Relaxed structures from a DFT study of Nb on Rh's site at the 1/2⟨110⟩ edge dislocation in Rh (Fm-3m)

They can include metastable forms and reference structures, such as a clean host or a free molecule. Learned potentials proposed many of the starting structures, and made any amorphous part.

The defect in the dipole's cell (NbRh743), relaxed in PBEsol with the first 504 atoms held:
744
Lattice="41.6992 0 0 0.0692 26.1953 2.3156 0 0 9.2623" pbc="T T T"
Rh 36.153 1.019 0.745
Rh 38.925 1.153 0.724
Rh 0.006 1.285 0.7
Rh 11.214 1.309 0.691
Rh 2.791 1.379 0.671
Rh 5.601 1.407 0.656
Rh 8.422 1.389 0.664
Rh 22.491 7.32 0.716
Rh 25.157 7.276 0.715
Rh 27.825 7.275 0.715
Rh 30.493 7.317 0.715
Rh 19.832 7.403 0.717
Rh 33.156 7.396 0.716
Rh 17.188 7.516 0.725
Rh 35.806 7.503 0.72
Rh 38.43 7.634 0.739
Rh 33.389 0.894 0.767
Rh 14.578 7.658 0.751
Rh 12.017 7.824 0.811
Rh 41.007 7.792 0.788
Rh 1.848 7.905 0.868
Rh 4.384 7.889 0.949
Rh 9.481 7.899 0.9
Rh 6.939 7.875 0.963
Rh 7.033 3.547 1.344
Rh 12.718 3.399 1.441
Rh 1.308 3.503 1.411
Rh 9.903 3.521 1.391
Rh 4.162 3.551 1.354
Rh 29.216 2.93 1.529
Rh 31.953 3.004 1.519
Rh 34.696 3.109 1.502
Rh 37.447 3.234 1.481
Rh 15.493 3.253 1.474
Rh 40.213 3.371 1.452
Rh 21.224 9.548 1.485
Rh 23.859 9.484 1.477
Rh 26.498 9.463 1.474
Rh 29.138 9.481 1.477
Rh 31.776 9.541 1.483
Rh 18.597 9.649 1.496
Rh 34.407 9.638 1.492
Rh 15.987 9.783 1.515
Rh 37.022 9.764 1.509
Rh 13.395 9.936 1.548
Rh 39.62 9.91 1.537
Rh 34.248 16.243 1.51
Rh 36.844 16.389 1.54
Rh 0.509 10.043 1.577
Rh 3.093 10.103 1.615
Rh 5.663 10.103 1.632
Rh 8.229 10.099 1.623
Rh 10.809 10.058 1.59
Rh 39.457 16.518 1.558
Rh 0.388 16.619 1.567
Rh 10.941 16.633 1.568
Rh 3.026 16.684 1.574
Rh 5.665 16.708 1.577
Rh 8.304 16.691 1.575
Rh 5.607 5.671 1.94
Rh 2.731 5.662 2.002
Rh 8.459 5.662 1.965
Rh 11.401 5.601 2.108
Rh 16.992 5.339 2.244
Rh 35.967 5.327 2.25
Rh 14.24 5.472 2.208
Rh 38.702 5.452 2.223
Rh 41.498 5.583 2.156
Rh 30.432 11.698 2.241
Rh 7.062 25.436 2.25
Rh 22.426 5.138 2.272
Rh 25.132 5.09 2.277
Rh 27.836 5.09 2.277
Rh 30.541 5.136 2.273
Rh 19.714 5.225 2.262
Rh 33.25 5.219 2.264
Rh 33.052 11.78 2.257
Rh 35.662 11.901 2.276
Rh 38.263 12.043 2.299
Rh 14.754 12.065 2.305
Rh 12.157 12.201 2.336
Rh 40.862 12.181 2.328
Rh 32.866 18.359 2.256
Rh 35.438 18.519 2.309
Rh 38.056 18.652 2.33
Rh 1.667 18.846 2.336
Rh 40.704 18.763 2.335
Rh 4.334 18.893 2.336
Rh 7.002 18.897 2.336
Rh 9.669 18.858 2.336
Rh 34.92 25 2.33
Rh 37.693 25.135 2.309
Rh 12.598 25.284 2.283
Rh 40.458 25.262 2.287
Rh 1.52 25.368 2.266
Rh 4.286 25.429 2.251
Rh 9.834 25.385 2.261
Rh 1.765 12.274 2.36
Rh 4.365 12.309 2.383
Rh 6.959 12.308 2.386
Rh 9.555 12.281 2.368
Rh 32.139 24.871 2.355
Rh 37.538 1.086 3.05
Rh 12.607 1.247 3.021
Rh 40.314 1.221 3.028
Rh 1.398 1.339 3
Rh 4.191 1.401 2.976
Rh 7.014 1.404 2.972
Rh 9.82 1.358 2.991
Rh 23.824 7.293 3.031
Rh 26.491 7.27 3.03
Rh 29.16 7.291 3.031
Rh 21.16 7.357 3.032
Rh 31.826 7.352 3.031
Rh 34.484 7.447 3.033
Rh 18.507 7.456 3.035
Rh 15.878 7.583 3.05
Rh 37.122 7.566 3.042
Rh 31.704 13.924 3.019
Rh 34.305 14.039 3.05
Rh 32.009 0.839 3.093
Rh 34.77 0.955 3.071
Rh 13.291 7.742 3.093
Rh 39.725 7.71 3.074
Rh 0.58 7.864 3.14
Rh 36.904 14.182 3.078
Rh 39.507 14.319 3.099
Rh 0.423 14.427 3.116
Rh 10.9 14.44 3.12
Rh 3.044 14.491 3.131
Rh 5.663 14.512 3.139
Rh 8.281 14.496 3.134
Rh 36.52 20.767 3.131
Rh 39.245 20.887 3.111
Rh 0.26 20.987 3.099
Rh 11.084 21.003 3.098
Rh 2.967 21.057 3.092
Rh 5.671 21.086 3.089
Rh 8.376 21.067 3.091
Rh 3.115 7.908 3.229
Rh 10.748 7.88 3.169
Rh 33.753 20.635 3.176
Rh 5.66 7.875 3.282
Rh 8.213 7.888 3.255
Rh 2.727 3.541 3.696
Rh 5.598 3.55 3.658
Rh 8.47 3.543 3.677
Rh 11.318 3.47 3.736
Rh 30.584 2.962 3.841
Rh 33.324 3.054 3.827
Rh 36.07 3.17 3.808
Rh 14.108 3.325 3.774
Rh 38.828 3.302 3.783
Rh 41.604 3.441 3.75
Rh 22.541 9.511 3.796
Rh 25.179 9.468 3.791
Rh 27.818 9.467 3.79
Rh 30.457 9.506 3.795
Rh 19.909 9.594 3.805
Rh 33.093 9.586 3.803
Rh 17.29 9.713 3.82
Rh 35.717 9.698 3.815
Rh 38.323 9.835 3.837
Rh 14.689 9.859 3.846
Rh 32.954 16.171 3.806
Rh 35.545 16.317 3.842
Rh 1.567 23.199 3.843
Rh 9.782 23.215 3.841
Rh 4.304 23.256 3.836
Rh 7.043 23.263 3.835
Rh 12.102 10.006 3.884
Rh 40.914 9.983 3.872
Rh 1.802 10.084 3.913
Rh 4.38 10.106 3.942
Rh 6.945 10.101 3.946
Rh 9.517 10.087 3.924
Rh 38.149 16.457 3.866
Rh 12.256 16.589 3.879
Rh 40.77 16.573 3.879
Rh 1.706 16.656 3.886
Rh 4.346 16.701 3.892
Rh 6.985 16.704 3.892
Rh 9.623 16.667 3.887
Rh 35.018 22.852 3.903
Rh 37.778 22.985 3.877
Rh 40.526 23.104 3.858
Rh 9.921 5.642 4.338
Rh 4.181 5.672 4.271
Rh 7.027 5.668 4.258
Rh 1.252 5.631 4.398
Rh 15.623 5.404 4.545
Rh 12.839 5.542 4.488
Rh 40.089 5.519 4.515
Rh 23.779 5.109 4.591
Rh 26.484 5.084 4.593
Rh 29.188 5.107 4.591
Rh 21.071 5.178 4.583
Rh 31.895 5.173 4.585
Rh 18.355 5.279 4.57
Rh 34.607 5.27 4.573
Rh 37.33 5.388 4.554
Rh 29.122 11.675 4.55
Rh 31.743 11.733 4.564
Rh 34.359 11.836 4.581
Rh 36.964 11.971 4.602
Rh 13.456 12.138 4.636
Rh 39.562 12.115 4.629
Rh 34.145 18.441 4.602
Rh 36.742 18.589 4.638
Rh 39.378 18.711 4.65
Rh 36.308 25.068 4.635
Rh 39.076 25.2 4.614
Rh 0.14 25.319 4.592
Rh 11.216 25.34 4.587
Rh 2.901 25.405 4.573
Rh 5.673 25.44 4.565
Rh 8.449 25.417 4.569
Rh 0.464 12.235 4.659
Rh 10.856 12.248 4.668
Rh 3.066 12.298 4.689
Rh 5.662 12.311 4.703
Rh 8.256 12.3 4.695
Rh 0.334 18.808 4.651
Rh 11.001 18.823 4.651
Rh 3 18.874 4.652
Rh 5.669 18.9 4.652
Rh 8.336 18.883 4.652
Rh 33.53 24.933 4.658
Rh 0.006 1.285 5.331
Rh 11.214 1.309 5.322
Rh 2.791 1.379 5.302
Rh 5.601 1.407 5.287
Rh 8.422 1.389 5.295
Rh 22.491 7.32 5.347
Rh 25.157 7.276 5.346
Rh 27.825 7.275 5.346
Rh 30.493 7.317 5.347
Rh 19.832 7.403 5.348
Rh 33.156 7.396 5.347
Rh 33.389 0.894 5.398
Rh 36.153 1.019 5.376
Rh 38.925 1.153 5.355
Rh 17.188 7.516 5.356
Rh 35.806 7.503 5.351
Rh 38.43 7.634 5.37
Rh 14.578 7.658 5.382
Rh 12.017 7.824 5.443
Rh 41.007 7.792 5.419
Rh 33.005 13.975 5.351
Rh 35.604 14.11 5.38
Rh 38.204 14.253 5.405
Rh 12.208 14.394 5.427
Rh 40.813 14.378 5.423
Rh 1.733 14.465 5.44
Rh 9.59 14.474 5.443
Rh 37.885 20.829 5.435
Rh 40.603 20.94 5.42
Rh 1.614 21.026 5.41
Rh 9.729 21.04 5.409
Rh 4.32 21.077 5.406
Rh 7.023 21.083 5.405
Rh 1.848 7.905 5.5
Rh 9.481 7.899 5.531
Rh 4.354 14.506 5.452
Rh 6.972 14.509 5.454
Rh 35.145 20.702 5.464
Rh 4.384 7.889 5.58
Rh 6.939 7.875 5.594
Rh 1.308 3.503 6.042
Rh 7.033 3.547 5.975
Rh 9.903 3.521 6.022
Rh 4.162 3.551 5.985
Rh 34.696 3.109 6.133
Rh 37.447 3.234 6.112
Rh 15.493 3.252 6.105
Rh 12.718 3.399 6.072
Rh 40.213 3.371 6.083
Rh 21.224 9.548 6.116
Rh 23.859 9.484 6.108
Rh 26.498 9.463 6.105
Rh 29.138 9.481 6.108
Rh 31.776 9.541 6.114
Rh 18.597 9.649 6.127
Rh 34.407 9.638 6.123
Rh 15.987 9.783 6.147
Rh 37.022 9.764 6.14
Rh 34.248 16.243 6.141
Rh 5.673 23.266 6.15
Rh 29.216 2.93 6.161
Rh 31.953 3.004 6.15
Rh 13.395 9.936 6.179
Rh 39.62 9.91 6.169
Rh 0.509 10.043 6.208
Rh 3.093 10.103 6.246
Rh 10.809 10.058 6.221
Rh 36.844 16.389 6.171
Rh 39.457 16.518 6.189
Rh 0.388 16.619 6.198
Rh 10.941 16.633 6.199
Rh 3.026 16.684 6.205
Rh 5.665 16.708 6.208
Rh 8.304 16.691 6.206
Rh 33.633 22.782 6.235
Rh 36.4 22.92 6.205
Rh 39.153 23.047 6.183
Rh 0.198 23.155 6.166
Rh 2.935 23.233 6.154
Rh 8.413 23.245 6.153
Rh 11.152 23.174 6.163
Rh 5.663 10.103 6.263
Rh 8.229 10.099 6.254
Rh 2.731 5.662 6.633
Rh 5.607 5.671 6.571
Rh 8.459 5.662 6.597
Rh 11.401 5.601 6.739
Rh 14.24 5.472 6.839
Rh 41.498 5.583 6.787
Rh 22.426 5.138 6.903
Rh 25.132 5.09 6.908
Rh 27.836 5.09 6.908
Rh 30.541 5.136 6.904
Rh 19.714 5.225 6.893
Rh 33.25 5.219 6.895
Rh 16.992 5.339 6.875
Rh 35.967 5.327 6.881
Rh 38.702 5.452 6.854
Rh 30.432 11.698 6.872
Rh 33.052 11.78 6.888
Rh 35.662 11.901 6.907
Rh 38.263 12.043 6.93
Rh 14.754 12.065 6.936
Rh 32.866 18.359 6.887
Rh 35.438 18.519 6.94
Rh 37.693 25.135 6.94
Rh 12.598 25.284 6.914
Rh 40.458 25.262 6.919
Rh 1.52 25.368 6.897
Rh 4.286 25.429 6.883
Rh 7.062 25.436 6.881
Rh 9.834 25.385 6.892
Rh 12.157 12.201 6.967
Rh 40.862 12.181 6.959
Rh 1.765 12.274 6.991
Rh 4.365 12.309 7.014
Rh 6.959 12.308 7.017
Rh 9.555 12.281 6.999
Rh 38.056 18.652 6.961
Rh 1.667 18.846 6.967
Rh 40.704 18.763 6.967
Rh 4.334 18.893 6.967
Rh 7.002 18.897 6.967
Rh 9.669 18.858 6.967
Rh 32.139 24.871 6.986
Rh 34.92 25 6.961
Rh 1.398 1.339 7.631
Rh 4.191 1.401 7.607
Rh 7.014 1.404 7.603
Rh 9.82 1.358 7.622
Rh 31.704 13.924 7.65
Rh 32.009 0.839 7.724
Rh 34.77 0.955 7.702
Rh 37.538 1.086 7.681
Rh 12.607 1.247 7.652
Rh 40.314 1.221 7.659
Rh 23.824 7.293 7.662
Rh 26.491 7.27 7.661
Rh 29.16 7.291 7.662
Rh 21.16 7.357 7.663
Rh 31.826 7.352 7.662
Rh 34.484 7.447 7.663
Rh 18.507 7.456 7.666
Rh 15.878 7.583 7.681
Rh 37.122 7.566 7.673
Rh 13.291 7.742 7.723
Rh 39.725 7.71 7.705
Rh 34.305 14.039 7.682
Rh 36.904 14.182 7.709
Rh 39.507 14.319 7.73
Rh 0.423 14.427 7.747
Rh 39.245 20.887 7.742
Rh 0.26 20.987 7.73
Rh 11.084 21.003 7.729
Rh 2.967 21.057 7.723
Rh 5.671 21.086 7.721
Rh 8.376 21.067 7.722
Rh 0.58 7.864 7.771
Rh 10.748 7.88 7.8
Rh 10.9 14.44 7.751
Rh 3.044 14.491 7.762
Rh 5.663 14.512 7.77
Rh 8.281 14.496 7.765
Rh 33.753 20.635 7.808
Rh 36.52 20.767 7.763
Rh 3.115 7.909 7.86
Rh 5.66 7.875 7.913
Rh 8.213 7.888 7.885
Rh 2.727 3.541 8.327
Rh 5.598 3.55 8.288
Rh 8.47 3.543 8.308
Rh 36.07 3.17 8.439
Rh 14.108 3.325 8.405
Rh 38.828 3.302 8.414
Rh 41.604 3.441 8.381
Rh 11.318 3.469 8.366
Rh 22.541 9.511 8.427
Rh 25.179 9.468 8.421
Rh 27.818 9.467 8.421
Rh 30.457 9.506 8.426
Rh 19.909 9.594 8.436
Rh 33.093 9.586 8.434
Rh 35.717 9.698 8.446
Rh 32.954 16.171 8.437
Rh 30.584 2.962 8.472
Rh 33.324 3.054 8.457
Rh 17.29 9.713 8.451
Rh 38.323 9.835 8.468
Rh 14.689 9.859 8.477
Rh 12.102 10.006 8.515
Rh 40.914 9.983 8.503
Rh 1.802 10.084 8.544
Rh 35.545 16.317 8.473
Rh 38.149 16.457 8.497
Rh 12.256 16.589 8.51
Rh 40.77 16.573 8.51
Rh 1.706 16.656 8.517
Rh 4.346 16.701 8.523
Rh 6.985 16.704 8.523
Rh 9.623 16.667 8.518
Rh 35.018 22.852 8.534
Rh 37.778 22.985 8.508
Rh 40.526 23.104 8.489
Rh 1.567 23.199 8.474
Rh 9.782 23.215 8.472
Rh 4.304 23.256 8.467
Rh 7.043 23.263 8.466
Rh 4.38 10.106 8.573
Rh 6.945 10.101 8.577
Rh 9.517 10.087 8.555
Rh 4.181 5.672 8.902
Rh 7.027 5.668 8.889
Rh 1.251 5.631 9.029
Rh 9.921 5.642 8.969
Rh 12.839 5.542 9.119
Rh 40.089 5.519 9.145
Rh 23.779 5.109 9.221
Rh 26.484 5.084 9.224
Rh 29.188 5.107 9.222
Rh 21.071 5.178 9.214
Rh 31.895 5.173 9.216
Rh 18.355 5.279 9.201
Rh 34.607 5.27 9.204
Rh 15.623 5.404 9.176
Rh 37.33 5.388 9.185
Rh 29.122 11.675 9.181
Rh 31.743 11.733 9.195
Rh 34.359 11.836 9.212
Rh 36.964 11.971 9.233
Rh 34.145 18.441 9.233
Rh 39.076 25.2 9.245
Rh 0.14 25.319 9.223
Rh 11.216 25.34 9.218
Rh 2.901 25.405 9.204
Rh 5.673 25.44 9.196
Rh 8.449 25.417 9.2
Rh 13.456 12.138 9.266
Rh 39.562 12.115 9.259
Rh 0.464 12.235 9.29
Rh 10.856 12.248 9.299
Rh 3.066 12.298 9.32
Rh 5.662 12.311 9.334
Rh 8.256 12.3 9.326
Rh 36.742 18.589 9.269
Rh 39.378 18.711 9.28
Rh 0.334 18.808 9.282
Rh 11.001 18.823 9.282
Rh 3 18.874 9.282
Rh 5.669 18.9 9.283
Rh 8.336 18.883 9.282
Rh 33.53 24.933 9.288
Rh 36.308 25.068 9.266
Rh 33.005 13.975 9.982
Rh 35.604 14.11 10.011
Rh 38.204 14.253 10.035
Rh 1.614 21.026 10.041
Rh 9.729 21.04 10.04
Rh 4.32 21.078 10.036
Rh 7.023 21.083 10.036
Rh 12.208 14.394 10.057
Rh 40.813 14.378 10.054
Rh 1.733 14.465 10.071
Rh 4.354 14.506 10.083
Rh 6.972 14.509 10.085
Rh 9.59 14.474 10.074
Rh 35.145 20.702 10.095
Rh 37.885 20.829 10.066
Rh 40.603 20.94 10.051
Rh 36.4 22.92 10.836
Rh 39.153 23.047 10.813
Rh 0.198 23.155 10.796
Rh 2.935 23.233 10.785
Rh 8.413 23.245 10.784
Rh 11.152 23.174 10.794
Rh 5.673 23.266 10.781
Rh 33.633 22.782 10.866
Rh 16.78 1.033 0.741
Rh 14 1.176 0.718
Rh 25.087 0.741 0.799
Rh 27.865 0.74 0.8
Rh 22.317 0.792 0.787
Rh 30.632 0.794 0.788
Rh 19.553 0.901 0.763
Rh 23.947 16.045 1.427
Rh 29.078 16.065 1.432
Rh 23.739 2.932 1.529
Rh 26.479 2.907 1.532
Rh 21 3.008 1.518
Rh 18.252 3.12 1.498
Rh 21.356 16.114 1.467
Rh 31.661 16.115 1.469
Rh 18.769 16.246 1.507
Rh 16.178 16.405 1.539
Rh 13.568 16.535 1.557
Rh 22.69 18.265 2.123
Rh 25.229 18.293 2.085
Rh 27.79 18.283 2.096
Rh 22.576 11.702 2.24
Rh 25.195 11.662 2.229
Rh 27.812 11.663 2.23
Rh 30.328 18.26 2.173
Rh 19.958 11.787 2.258
Rh 17.35 11.913 2.278
Rh 20.156 18.362 2.252
Rh 17.589 18.533 2.308
Rh 14.973 18.668 2.328
Rh 12.328 18.78 2.334
Rh 18.151 25.009 2.33
Rh 15.368 25.153 2.307
Rh 23.726 24.787 2.386
Rh 26.546 24.766 2.396
Rh 29.361 24.788 2.386
Rh 20.94 24.871 2.358
Rh 15.389 1.106 3.046
Rh 21.311 13.931 3.017
Rh 23.912 13.872 2.991
Rh 26.506 13.861 2.979
Rh 29.102 13.869 2.99
Rh 18.709 14.043 3.049
Rh 26.479 0.736 3.119
Rh 20.935 0.844 3.091
Rh 23.7 0.761 3.109
Rh 29.252 0.761 3.112
Rh 18.166 0.965 3.069
Rh 16.115 14.199 3.079
Rh 13.513 14.338 3.101
Rh 16.506 20.782 3.132
Rh 13.796 20.906 3.11
Rh 19.305 20.645 3.187
Nb 22.239 20.507 3.345
Rh 30.881 20.532 3.301
Rh 25.128 20.509 3.418
Rh 27.996 20.499 3.413
Rh 25.22 16.078 3.733
Rh 27.789 16.066 3.737
Rh 25.109 2.913 3.847
Rh 27.846 2.909 3.846
Rh 22.37 2.962 3.842
Rh 19.627 3.061 3.825
Rh 16.878 3.18 3.802
Rh 22.651 16.092 3.761
Rh 30.367 16.079 3.765
Rh 20.064 16.166 3.8
Rh 17.477 16.329 3.84
Rh 14.875 16.473 3.865
Rh 20.844 22.703 3.942
Rh 32.242 22.715 3.938
Rh 18.042 22.859 3.903
Rh 15.274 23.005 3.877
Rh 12.523 23.125 3.856
Rh 23.662 22.627 4.001
Rh 26.55 22.621 4.022
Rh 29.421 22.631 3.995
Rh 23.951 18.315 4.419
Rh 26.509 18.3 4.39
Rh 29.059 18.262 4.445
Rh 23.886 11.678 4.549
Rh 26.503 11.659 4.543
Rh 21.4 18.271 4.536
Rh 31.595 18.293 4.532
Rh 21.266 11.738 4.564
Rh 18.652 11.845 4.583
Rh 16.051 11.988 4.606
Rh 18.874 18.447 4.593
Rh 16.284 18.605 4.635
Rh 13.652 18.728 4.648
Rh 16.755 25.083 4.633
Rh 13.981 25.223 4.61
Rh 22.33 24.826 4.689
Rh 25.169 24.795 4.718
Rh 27.96 24.77 4.708
Rh 30.752 24.823 4.687
Rh 19.521 24.959 4.663
Rh 22.613 13.893 5.316
Rh 25.209 13.866 5.296
Rh 27.802 13.861 5.297
Rh 30.402 13.889 5.319
Rh 20.009 13.976 5.349
Rh 25.088 0.74 5.433
Rh 27.867 0.741 5.435
Rh 22.317 0.794 5.418
Rh 30.632 0.794 5.42
Rh 19.551 0.9 5.397
Rh 16.78 1.033 5.375
Rh 14 1.176 5.35
Rh 17.413 14.123 5.38
Rh 14.816 14.271 5.406
Rh 15.154 20.848 5.437
Rh 12.438 20.959 5.419
Rh 32.341 20.574 5.539
Rh 17.902 20.714 5.463
Rh 20.764 20.573 5.566
Rh 23.685 20.524 5.725
Rh 26.544 20.502 5.735
Rh 29.412 20.505 5.693
Rh 26.505 16.07 6.047
Rh 20.999 3.009 6.149
Rh 18.253 3.119 6.131
Rh 21.359 16.096 6.111
Rh 23.937 16.08 6.058
Rh 29.076 16.066 6.063
Rh 31.66 16.115 6.1
Rh 18.773 16.249 6.138
Rh 23.739 2.933 6.16
Rh 26.479 2.905 6.164
Rh 16.179 16.405 6.17
Rh 13.568 16.536 6.189
Rh 19.432 22.784 6.231
Rh 16.659 22.934 6.204
Rh 13.897 23.068 6.181
Rh 25.122 22.63 6.334
Rh 27.979 22.62 6.33
Rh 22.244 22.663 6.295
Rh 30.839 22.657 6.278
Rh 25.228 18.304 6.71
Rh 27.787 18.287 6.724
Rh 22.685 18.273 6.783
Rh 30.327 18.261 6.803
Rh 22.576 11.702 6.872
Rh 25.194 11.664 6.859
Rh 27.812 11.662 6.861
Rh 19.957 11.785 6.889
Rh 17.35 11.914 6.909
Rh 20.15 18.36 6.876
Rh 17.588 18.531 6.937
Rh 15.368 25.153 6.937
Rh 14.973 18.67 6.959
Rh 12.329 18.78 6.966
Rh 23.734 24.787 7.009
Rh 26.552 24.769 7.033
Rh 29.359 24.786 7.015
Rh 20.931 24.873 6.982
Rh 18.147 25.01 6.964
Rh 23.912 13.875 7.619
Rh 26.506 13.861 7.608
Rh 29.102 13.869 7.621
Rh 26.476 0.733 7.749
Rh 20.934 0.843 7.724
Rh 23.701 0.762 7.743
Rh 29.25 0.761 7.744
Rh 18.169 0.964 7.7
Rh 15.392 1.105 7.678
Rh 21.31 13.926 7.65
Rh 18.71 14.047 7.681
Rh 16.115 14.199 7.71
Rh 13.514 14.338 7.732
Rh 13.796 20.906 7.742
Rh 19.257 20.637 7.81
Rh 16.52 20.784 7.764
Rh 30.881 20.531 7.933
Rh 22.234 20.533 7.975
Rh 27.968 20.499 8.048
Rh 25.175 20.505 8.057
Rh 16.875 3.183 8.434
Rh 22.653 16.087 8.396
Rh 25.226 16.072 8.366
Rh 27.791 16.065 8.366
Rh 30.368 16.08 8.395
Rh 20.065 16.175 8.437
Rh 25.109 2.912 8.478
Rh 27.848 2.912 8.478
Rh 22.37 2.965 8.471
Rh 19.628 3.06 8.456
Rh 17.477 16.329 8.471
Rh 14.876 16.475 8.496
Rh 18.041 22.864 8.54
Rh 15.274 23.004 8.508
Rh 12.523 23.125 8.487
Rh 23.683 22.627 8.632
Rh 29.415 22.628 8.623
Rh 20.825 22.704 8.57
Rh 32.242 22.715 8.569
Rh 26.556 22.632 8.663
Rh 26.512 18.298 9.026
Rh 21.418 18.296 9.145
Rh 23.96 18.283 9.052
Rh 29.06 18.262 9.075
Rh 21.266 11.739 9.194
Rh 23.886 11.677 9.179
Rh 26.503 11.661 9.174
Rh 18.652 11.846 9.214
Rh 16.051 11.989 9.237
Rh 31.595 18.294 9.163
Rh 18.878 18.446 9.231
Rh 13.982 25.222 9.241
Rh 16.288 18.605 9.268
Rh 13.654 18.728 9.279
Rh 22.331 24.838 9.3
Rh 25.131 24.771 9.342
Rh 27.961 24.773 9.342
Rh 30.75 24.822 9.317
Rh 19.547 24.936 9.29
Rh 16.755 25.083 9.266
Rh 22.611 13.89 9.948
Rh 25.211 13.862 9.927
Rh 27.804 13.861 9.928
Rh 30.403 13.889 9.95
Rh 20.008 13.978 9.981
Rh 17.412 14.122 10.011
Rh 14.816 14.272 10.037
Rh 12.438 20.959 10.05
Rh 17.912 20.714 10.105
Rh 15.156 20.847 10.065
Rh 20.736 20.577 10.189
Rh 32.34 20.574 10.17
Rh 23.694 20.505 10.346
Rh 29.414 20.505 10.318
Rh 26.552 20.5 10.38
Rh 26.509 16.071 10.679
Rh 16.657 22.934 10.838
Rh 13.897 23.067 10.812
Rh 22.244 22.645 10.917
Rh 30.838 22.658 10.908
Rh 19.442 22.783 10.873
Rh 25.108 22.624 10.973
Rh 27.987 22.622 10.967
